Relaxed structures from a DFT study of the N vacancy at the threading screw (c-type) dislocation in GaN (P63mc)

They can include metastable forms and reference structures, such as a clean host or a free molecule. Learned potentials proposed many of the starting structures, and made any amorphous part.

The defect in the dipole's cell (Ga336N335, net moment 1 μB), relaxed in r2SCAN:
671
Lattice="17.5781 -19.2567 2.5678 20.6375 19.2567 -2.5087 0 0 10.3674" pbc="T T T"
N 15.385 13.301 -1.376
N 16.967 10.537 -1.331
N 23.314 10.561 -1.311
N 24.9 13.325 -1.299
N 20.141 10.552 -1.243
N 18.552 13.311 -1.185
N 21.727 13.322 -1.163
N 23.301 16.09 -0.995
Ga 13.749 8.704 -0.906
Ga 26.524 8.723 -0.907
N 20.129 16.081 -0.949
Ga 15.349 11.456 -0.787
Ga 15.342 5.954 -0.651
Ga 24.922 5.99 -0.695
Ga 16.941 8.706 -0.677
Ga 23.331 8.727 -0.676
Ga 24.929 11.472 -0.742
Ga 20.136 8.718 -0.598
Ga 18.539 11.46 -0.614
Ga 21.734 11.469 -0.6
Ga 16.942 14.208 -0.564
Ga 18.539 5.967 -0.505
Ga 21.731 5.98 -0.515
Ga 20.133 14.212 -0.46
Ga 23.327 14.219 -0.514
N 4.256 3.242 -0.254
Ga 16.948 3.216 -0.32
Ga 20.137 3.23 -0.272
Ga 23.322 3.248 -0.342
Ga 18.533 16.957 -0.241
Ga 21.714 16.964 -0.228
Ga 12.197 0.462 0.022
Ga 15.379 0.468 -0.003
Ga 18.559 0.473 0.013
Ga 21.729 0.49 0.025
Ga 24.89 0.516 -0.003
N 32.817 3.202 -0.028
N 7.5 3.232 0.059
N 9.267 0.388 0.233
Ga 2.639 2.288 0.227
Ga 17.002 -2.285 0.329
Ga 23.379 -2.261 0.415
Ga 5.833 2.286 0.351
Ga 34.466 2.262 0.364
N 31.23 5.961 0.438
N 28.264 -3.145 0.544
Ga 13.822 -2.286 0.482
N 9.054 5.953 0.509
Ga 31.254 2.219 0.619
N 29.607 3.215 0.58
Ga 26.587 -2.207 0.652
N 10.62 8.708 0.709
N 29.657 8.725 0.712
N 29.793 -5.942 0.837
Ga 24.983 -5.012 0.805
N 8.95 -3.15 0.77
N 10.741 3.217 0.812
Ga 32.868 5.005 0.817
N 7.432 -5.93 0.909
Ga 12.242 -5.028 0.902
Ga 10.634 -2.247 0.935
Ga 9.053 2.385 0.874
Ga 7.396 5.032 0.876
N 28.064 5.959 0.89
N 12.221 5.949 0.98
N 26.487 8.727 1.05
Ga 10.65 -7.777 1.127
Ga 26.57 -7.776 1.101
N 13.791 8.703 1.05
Ga 28.158 -4.981 1.224
N 31.41 -3.172 1.175
Ga 8.987 7.78 1.16
N 15.391 11.445 1.166
N 24.902 11.493 1.214
N 5.819 -3.168 1.31
N 26.469 3.199 1.317
Ga 29.711 5.007 1.27
N 15.37 5.925 1.306
N 24.9 5.958 1.262
N 16.963 8.691 1.277
N 23.313 8.721 1.279
N 18.554 11.466 1.34
Ga 9.064 -4.99 1.354
N 13.798 3.14 1.444
Ga 10.583 5.026 1.397
N 21.727 5.948 1.44
N 20.138 8.708 1.356
N 21.727 11.48 1.354
N 16.976 14.228 1.391
N 23.312 14.25 1.441
Ga 7.479 -7.777 1.484
Ga 29.74 -7.781 1.466
N 34.541 -3.176 1.525
N 18.548 5.936 1.45
Ga 12.164 7.79 1.547
Ga 28.117 7.792 1.517
N 20.14 14.237 1.494
Ga 29.797 -2.171 1.59
N 16.966 3.169 1.637
N 23.319 3.18 1.615
Ga 31.338 -5.029 1.709
N 7.167 -0.374 1.66
Ga 28.094 2.158 1.681
N 20.143 3.183 1.685
Ga 13.756 10.542 1.661
Ga 26.525 10.559 1.702
N 18.549 16.994 1.713
N 21.718 17.001 1.726
Ga 5.879 -5.035 1.777
N 1.042 -0.411 1.848
N 4.174 -0.392 1.801
Ga 26.535 5.059 1.79
Ga 15.346 7.787 1.847
Ga 24.932 7.81 1.833
Ga 7.4 -2.256 1.884
N 32.979 -0.384 1.851
N 36.107 -0.414 1.914
Ga 13.75 5.031 1.875
Ga 16.951 10.531 1.9
Ga 23.336 10.559 1.919
Ga 15.37 13.262 1.855
Ga 24.932 13.314 1.929
N 29.806 -0.286 2.045
N 12.248 0.292 1.978
N 15.406 0.397 1.953
N 18.572 0.422 1.969
N 21.737 0.433 1.984
N 24.914 0.407 1.981
Ga 18.543 7.795 2
Ga 21.739 7.806 1.997
Ga 20.141 10.549 1.988
Ga 18.544 13.291 2.045
Ga 12.227 2.221 2.057
Ga 16.946 5.046 2.103
Ga 23.338 5.063 2.074
Ga 21.736 13.302 2.066
N 18.619 -16.022 2.243
Ga 4.255 -2.282 2.183
Ga 32.932 -2.289 2.159
N 2.629 2.352 2.183
Ga 20.141 5.057 2.165
Ga 23.326 16.056 2.232
N 15.408 -16.029 2.29
N 17.009 -2.337 2.284
N 20.197 -2.325 2.277
Ga 8.807 0.342 2.307
Ga 15.375 2.29 2.323
Ga 24.935 2.332 2.272
N 34.464 2.345 2.325
N 5.811 2.38 2.301
Ga 20.13 16.043 2.279
N 13.833 -2.362 2.434
N 23.392 -2.321 2.379
Ga 18.554 2.304 2.404
Ga 21.737 2.32 2.406
N 17.006 -13.29 2.493
N 20.216 -13.284 2.508
N 18.608 -5.073 2.492
N 13.791 -13.298 2.633
N 18.609 -10.55 2.604
N 17.009 -7.816 2.629
N 20.211 -7.808 2.624
N 15.415 -5.083 2.584
N 21.805 -5.065 2.552
N 26.61 -2.352 2.636
Ga 2.613 0.462 2.585
Ga 5.723 0.473 2.581
N 31.265 2.402 2.598
N 23.429 -13.288 2.694
N 15.403 -10.557 2.674
N 21.816 -10.547 2.689
Ga 16.992 -0.453 2.707
Ga 20.151 -0.445 2.717
Ga 34.532 0.445 2.68
Ga 31.456 0.508 2.66
Ga 37.679 0.454 2.661
Ga 17.023 -16.974 2.792
N 13.811 -7.821 2.787
N 23.41 -7.805 2.77
N 24.999 -5.07 2.763
Ga 13.839 -0.46 2.755
Ga 23.282 -0.43 2.763
N 8.967 2.27 2.83
N 7.426 5.062 2.83
N 32.853 5.076 2.774
N 12.199 -10.544 2.891
N 25.017 -10.55 2.927
N 12.23 -5.095 2.854
N 10.678 -2.424 2.895
Ga 18.603 -3.205 2.988
Ga 21.779 -3.197 3.038
Ga 26.195 -0.574 2.977
Ga 4.208 3.213 2.973
Ga 15.419 -14.23 3.11
Ga 18.61 -14.223 3.053
Ga 21.796 -14.221 3.146
N 10.609 -7.777 3.085
N 26.599 -7.8 3.057
Ga 15.437 -3.214 3.069
Ga 10.716 -0.538 3.107
N 9.033 7.771 3.118
Ga 17.015 -11.475 3.23
Ga 20.202 -11.468 3.24
Ga 17.021 -5.966 3.206
Ga 20.2 -5.957 3.193
N 28.184 -5.062 3.182
Ga 24.955 -3.217 3.229
Ga 32.886 3.197 3.197
N 29.631 4.995 3.229
Ga 15.427 -8.727 3.335
Ga 18.61 -8.717 3.258
Ga 21.793 -8.712 3.332
Ga 23.376 -5.956 3.332
N 9.01 -4.996 3.315
Ga 7.381 3.18 3.272
Ga 13.825 -11.48 3.37
Ga 23.385 -11.469 3.408
N 7.434 -7.759 3.442
N 29.783 -7.792 3.423
Ga 13.849 -5.981 3.379
Ga 12.299 -3.246 3.361
N 10.628 4.974 3.359
N 29.89 -2.527 3.52
N 12.204 7.757 3.506
N 28.069 7.776 3.475
Ga 12.237 -8.714 3.557
Ga 24.973 -8.714 3.554
Ga 26.554 -5.962 3.639
N 27.952 2.124 3.643
N 13.789 10.535 3.617
Ga 10.65 -11.479 3.655
Ga 10.654 -5.941 3.717
N 31.414 -5.084 3.659
N 5.847 -4.984 3.735
N 26.469 5.013 3.745
Ga 8.981 5.928 3.733
Ga 31.284 5.92 3.664
N 26.49 10.554 3.658
Ga 28.18 -3.246 3.777
N 7.431 -2.174 3.843
Ga 29.637 3.13 3.751
N 13.796 4.989 3.833
N 15.376 7.768 3.803
N 24.899 7.79 3.788
N 15.376 13.309 3.808
Ga 9.063 -8.704 3.884
Ga 28.151 -8.712 3.887
N 21.725 7.793 3.95
Ga 10.573 8.703 3.936
Ga 29.702 8.705 3.938
N 16.965 10.54 3.853
N 20.14 10.553 3.941
N 23.315 10.557 3.874
N 24.899 13.323 3.885
Ga 9.079 -3.171 3.975
Ga 29.737 -0.675 3.999
N 12.242 2.177 4.003
Ga 10.566 3.139 4.004
N 23.305 5.035 4.028
N 18.552 7.782 3.953
N 18.547 13.315 3.999
N 21.724 13.322 4.021
Ga 29.748 -5.962 4.058
Ga 7.479 -5.937 4.136
N 32.975 -2.263 4.111
N 4.259 -2.234 4.139
N 16.965 5.015 4.057
N 20.138 5.029 4.118
Ga 28.118 5.945 4.122
N 24.864 2.264 4.226
Ga 12.154 5.935 4.207
N 20.12 16.083 4.235
N 23.297 16.09 4.189
N 15.38 2.248 4.277
Ga 13.75 8.704 4.278
Ga 26.527 8.715 4.277
Ga 31.381 -3.295 4.423
N 18.555 2.267 4.359
N 21.723 2.277 4.359
Ga 15.346 11.46 4.397
Ga 24.929 11.469 4.442
Ga 5.899 -3.18 4.535
N 2.653 0.502 4.537
N 5.854 0.536 4.514
Ga 26.533 3.204 4.493
Ga 15.342 5.954 4.533
Ga 24.932 5.972 4.49
Ga 16.941 8.708 4.507
Ga 23.335 8.721 4.508
N 34.505 0.483 4.635
N 37.683 0.492 4.615
Ga 20.137 8.719 4.586
Ga 18.538 11.463 4.569
Ga 21.735 11.468 4.584
Ga 16.936 14.214 4.619
N 17.019 -16.916 4.749
Ga 34.521 -3.222 4.749
N 13.774 -0.51 4.711
N 16.971 -0.491 4.661
N 20.146 -0.482 4.671
N 23.297 -0.474 4.716
N 31.314 0.434 4.653
Ga 13.74 3.202 4.667
Ga 18.539 5.967 4.679
Ga 21.734 5.979 4.669
Ga 20.13 14.213 4.724
Ga 23.325 14.218 4.67
N 26.342 -0.498 4.84
Ga 23.326 3.247 4.838
N 18.594 -3.228 4.943
Ga 7.51 -0.405 4.899
Ga 28.013 0.429 4.904
N 4.255 3.242 4.931
Ga 16.948 3.217 4.864
Ga 20.137 3.23 4.913
Ga 18.52 16.959 4.943
N 18.61 -14.173 5.008
N 15.39 -3.235 5.025
N 21.796 -3.223 4.993
Ga 4.263 -0.45 5.036
Ga 21.709 16.964 4.955
N 15.411 -14.178 5.065
N 21.806 -14.165 5.1
N 20.209 -5.965 5.148
Ga 1.064 -0.461 5.078
Ga 32.893 -0.491 5.085
Ga 36.094 -0.473 5.143
N 10.466 -0.408 5.087
N 17.008 -11.442 5.183
N 20.211 -11.437 5.193
N 18.61 -8.704 5.211
N 17.003 -5.97 5.16
N 25 -3.226 5.187
Ga 12.196 0.462 5.207
Ga 15.378 0.468 5.181
Ga 18.555 0.474 5.2
Ga 21.714 0.49 5.222
N 7.5 3.233 5.244
N 32.813 3.21 5.158
N 13.805 -11.446 5.325
N 15.404 -8.708 5.289
N 21.814 -8.704 5.286
N 13.794 -5.969 5.335
N 23.413 -5.965 5.289
N 12.166 -3.211 5.325
Ga 24.829 0.548 5.259
N 23.413 -11.446 5.363
N 9.266 0.388 5.418
Ga 2.638 2.288 5.411
Ga 15.428 -16.057 5.517
Ga 18.61 -16.049 5.472
N 12.197 -8.711 5.514
N 25.016 -8.714 5.511
Ga 17 -2.285 5.514
Ga 20.183 -2.279 5.506
Ga 5.832 2.287 5.535
Ga 34.46 2.263 5.548
N 10.605 -11.479 5.613
N 26.615 -5.953 5.598
Ga 23.366 -2.266 5.602
N 31.224 5.949 5.622
Ga 17.015 -13.303 5.722
Ga 20.197 -13.296 5.737
N 10.59 -5.942 5.677
Ga 18.604 -5.038 5.723
N 28.228 -3.162 5.732
Ga 13.821 -2.286 5.666
N 29.549 3.176 5.722
N 9.055 5.955 5.693
Ga 18.607 -10.547 5.834
N 9.02 -8.71 5.841
N 28.198 -8.722 5.845
Ga 15.421 -5.043 5.814
Ga 21.79 -5.032 5.782
Ga 31.245 2.217 5.766
Ga 13.832 -13.306 5.86
Ga 23.38 -13.301 5.92
Ga 15.422 -10.552 5.904
Ga 21.793 -10.544 5.919
Ga 17.015 -7.796 5.86
Ga 20.201 -7.79 5.854
Ga 26.536 -2.269 5.892
N 10.621 8.712 5.893
N 29.654 8.721 5.895
Ga 13.829 -7.8 6.017
Ga 23.387 -7.79 6.001
N 29.787 -5.945 6.016
Ga 24.97 -5.028 6.003
N 8.949 -3.151 5.954
N 10.741 3.217 5.996
Ga 32.869 5.006 6.005
Ga 12.234 -10.558 6.118
N 7.431 -5.933 6.093
Ga 12.241 -5.029 6.086
Ga 10.633 -2.248 6.119
Ga 9.053 2.386 6.058
Ga 7.396 5.034 6.06
N 28.063 5.954 6.075
Ga 24.979 -10.553 6.155
N 12.222 5.95 6.164
N 13.792 8.704 6.234
N 26.487 8.724 6.233
Ga 10.648 -7.78 6.311
Ga 26.567 -7.782 6.287
Ga 8.987 7.783 6.344
N 15.39 11.45 6.35
Ga 28.15 -4.998 6.411
N 31.364 -3.153 6.362
Ga 29.707 4.988 6.433
N 24.901 5.95 6.443
N 24.902 11.491 6.397
Ga 9.063 -4.991 6.538
N 5.817 -3.169 6.494
N 26.49 3.162 6.457
N 15.37 5.925 6.49
N 16.963 8.692 6.461
N 20.138 8.707 6.54
N 23.315 8.718 6.462
N 18.554 11.466 6.523
N 21.728 11.478 6.537
Ga 29.739 -7.783 6.65
N 13.799 3.14 6.628
Ga 10.583 5.027 6.581
N 18.55 5.935 6.634
N 21.728 5.947 6.623
N 16.979 14.228 6.573
N 23.313 14.249 6.624
Ga 7.479 -7.78 6.668
N 34.519 -3.167 6.707
Ga 12.164 7.791 6.731
Ga 28.117 7.788 6.701
N 20.142 14.236 6.677
Ga 29.733 -2.178 6.766
N 7.165 -0.374 6.844
N 16.969 3.168 6.821
N 23.332 3.181 6.797
Ga 13.757 10.543 6.845
Ga 31.325 -5.025 6.89
N 28.238 0.354 6.892
N 20.15 3.18 6.869
Ga 26.525 10.557 6.885
N 18.557 16.995 6.896
N 21.721 17.001 6.909
Ga 5.879 -5.036 6.961
N 1.031 -0.411 7.032
N 4.17 -0.392 6.986
Ga 28.132 2.301 6.956
Ga 26.532 5.042 6.954
Ga 15.346 7.787 7.031
Ga 24.933 7.805 7.015
Ga 15.37 13.267 7.038
Ga 7.398 -2.257 7.068
N 32.882 -0.373 7.055
N 36.076 -0.411 7.1
N 15.409 0.396 7.137
Ga 13.75 5.031 7.059
Ga 16.951 10.532 7.083
Ga 23.336 10.556 7.102
Ga 24.932 13.313 7.112
N 12.249 0.292 7.162
N 18.582 0.42 7.155
N 21.766 0.427 7.176
N 24.968 0.422 7.202
Ga 12.228 2.221 7.241
Ga 18.544 7.794 7.184
Ga 21.739 7.805 7.18
Ga 20.142 10.548 7.171
Ga 18.546 13.289 7.228
Ga 21.738 13.3 7.249
Ga 32.905 -2.286 7.347
N 29.522 -0.273 7.261
Ga 16.947 5.045 7.287
Ga 20.143 5.055 7.348
Ga 23.338 5.062 7.26
N 18.618 -16.022 7.428
Ga 4.253 -2.282 7.367
N 2.625 2.352 7.367
Ga 23.328 16.055 7.416
N 15.405 -16.029 7.475
N 17.012 -2.337 7.468
N 20.203 -2.325 7.462
Ga 8.806 0.342 7.491
Ga 15.377 2.29 7.507
Ga 24.948 2.333 7.473
N 34.446 2.346 7.507
N 5.81 2.38 7.484
Ga 20.135 16.042 7.463
N 13.834 -2.362 7.617
N 23.406 -2.317 7.558
Ga 18.559 2.303 7.588
Ga 21.749 2.315 7.588
N 17.005 -13.29 7.677
N 20.217 -13.283 7.692
N 18.611 -5.071 7.676
N 21.81 -5.06 7.736
N 13.791 -13.297 7.817
N 18.61 -10.549 7.788
N 17.009 -7.815 7.813
N 20.213 -7.806 7.808
N 15.416 -5.083 7.767
Ga 2.607 0.461 7.768
Ga 5.721 0.473 7.765
Ga 37.663 0.454 7.843
N 31.218 2.433 7.765
N 23.429 -13.286 7.878
N 15.403 -10.557 7.858
N 21.818 -10.543 7.873
N 26.635 -2.31 7.854
Ga 13.841 -0.461 7.939
Ga 16.998 -0.453 7.89
Ga 20.172 -0.444 7.901
Ga 23.359 -0.427 7.947
Ga 34.49 0.447 7.86
Ga 31.36 0.551 7.85
Ga 17.02 -16.974 7.976
N 13.81 -7.822 7.97
N 23.414 -7.795 7.955
N 12.23 -5.095 8.038
N 25.009 -5.038 7.958
Ga 26.608 -0.393 7.983
N 8.967 2.269 8.013
N 7.425 5.062 8.013
N 32.849 5.077 7.961
N 12.196 -10.548 8.074
N 25.019 -10.544 8.111
N 10.679 -2.424 8.078
Ga 18.61 -14.222 8.237
N 26.604 -7.787 8.243
Ga 18.608 -3.203 8.171
Ga 21.795 -3.189 8.22
Ga 4.206 3.213 8.157
Ga 15.418 -14.23 8.294
Ga 21.797 -14.219 8.33
N 10.608 -7.778 8.269
Ga 15.438 -3.214 8.252
Ga 10.716 -0.538 8.29
N 9.033 7.772 8.302
Ga 17.016 -11.475 8.414
Ga 20.203 -11.466 8.424
Ga 18.612 -8.715 8.442
Ga 17.023 -5.965 8.389
Ga 20.204 -5.953 8.377
N 28.205 -5.042 8.369
Ga 24.994 -3.158 8.421
Ga 32.866 3.194 8.378
N 29.636 5.04 8.397
Ga 15.427 -8.727 8.519
Ga 21.797 -8.707 8.516
Ga 23.389 -5.94 8.516
N 9.011 -4.997 8.499
Ga 12.3 -3.246 8.545
Ga 7.38 3.18 8.455
N 10.628 4.974 8.543
Ga 13.825 -11.479 8.555
Ga 23.387 -11.465 8.592
N 7.434 -7.761 8.625
N 29.786 -7.788 8.607
Ga 13.85 -5.981 8.562
Ga 12.236 -8.716 8.74
Ga 24.977 -8.707 8.738
N 29.928 -2.426 8.732
N 12.204 7.757 8.689
N 28.068 7.793 8.658
Ga 10.647 -11.484 8.837
Ga 26.563 -5.941 8.821
N 31.413 -5.069 8.839
Ga 31.288 5.941 8.846
N 13.79 10.535 8.801
N 26.489 10.56 8.841
Ga 10.654 -5.942 8.901
N 5.847 -4.985 8.919
N 27.946 2.31 8.889
N 26.452 5.049 8.913
Ga 8.98 5.928 8.916
Ga 28.209 -3.217 8.952
N 7.432 -2.175 9.027
Ga 29.642 3.221 9.007
N 13.795 4.989 9.016
N 15.376 7.768 8.987
N 24.894 7.803 8.97
Ga 9.063 -8.706 9.068
Ga 28.152 -8.707 9.072
N 18.552 7.781 9.137
N 21.724 7.795 9.133
Ga 10.573 8.704 9.119
Ga 29.704 8.712 9.122
Ga 29.754 -5.959 9.247
Ga 9.08 -3.171 9.159
N 12.242 2.177 9.187
Ga 10.566 3.139 9.188
N 16.964 5.015 9.241
N 23.302 5.038 9.213
Ga 7.479 -5.938 9.32
N 32.997 -2.262 9.293
N 4.261 -2.235 9.322
N 20.137 5.029 9.301
Ga 28.109 5.965 9.3
Ga 29.73 -0.634 9.383
N 24.872 2.286 9.425
Ga 12.153 5.935 9.391
N 15.381 2.248 9.461
N 18.555 2.267 9.542
N 21.723 2.278 9.541
Ga 31.397 -3.284 9.611
Ga 5.9 -3.18 9.718
N 2.655 0.502 9.72
N 5.856 0.535 9.697
Ga 26.505 3.277 9.728
N 16.973 -0.491 9.845
N 31.34 0.429 9.807
N 34.519 0.489 9.808
N 37.688 0.493 9.796
Ga 13.74 3.202 9.85
N 17.011 -16.916 9.933
Ga 34.533 -3.226 9.936
N 13.775 -0.51 9.895
N 20.154 -0.481 9.854
N 23.317 -0.474 9.899
N 26.463 -0.437 9.976
N 18.598 -3.227 10.126
Ga 7.511 -0.405 10.082
Ga 28.033 0.671 10.143
N 15.408 -14.181 10.249
N 18.609 -14.174 10.191
N 15.392 -3.234 10.209
N 21.806 -3.218 10.178
Ga 4.265 -0.451 10.219
N 21.806 -14.165 10.283
N 17.005 -5.969 10.343
N 20.212 -5.962 10.331
Ga 1.067 -0.461 10.261
Ga 32.921 -0.496 10.259
Ga 36.101 -0.471 10.324
N 10.467 -0.408 10.27
N 17.008 -11.443 10.367
N 20.212 -11.437 10.377
N 18.611 -8.704 10.395
N 25.027 -3.195 10.38
N 13.806 -11.446 10.509
N 23.414 -11.445 10.547
N 15.405 -8.708 10.473
N 21.817 -8.701 10.47
N 13.796 -5.967 10.518
N 23.422 -5.956 10.472
N 12.167 -3.21 10.508
Ga 15.417 -16.061 10.701
Ga 18.605 -16.051 10.655
N 12.2 -8.706 10.696
N 25.019 -8.71 10.694
Ga 20.188 -2.278 10.687
N 10.609 -11.464 10.794
N 26.626 -5.944 10.779
Ga 17.013 -13.305 10.906
Ga 20.196 -13.296 10.921
N 10.591 -5.94 10.86
Ga 18.607 -5.037 10.905
Ga 13.831 -13.308 11.044
Ga 18.607 -10.547 11.018
N 9.021 -8.704 11.024
N 28.199 -8.72 11.029
Ga 17.016 -7.795 11.043
Ga 20.203 -7.789 11.037
Ga 15.423 -5.042 10.997
Ga 21.795 -5.029 10.964
Ga 23.379 -13.3 11.104
Ga 15.423 -10.552 11.087
Ga 21.794 -10.543 11.102
Ga 13.831 -7.797 11.2
Ga 23.39 -7.784 11.182
Ga 12.237 -10.552 11.301
Ga 24.98 -10.55 11.338
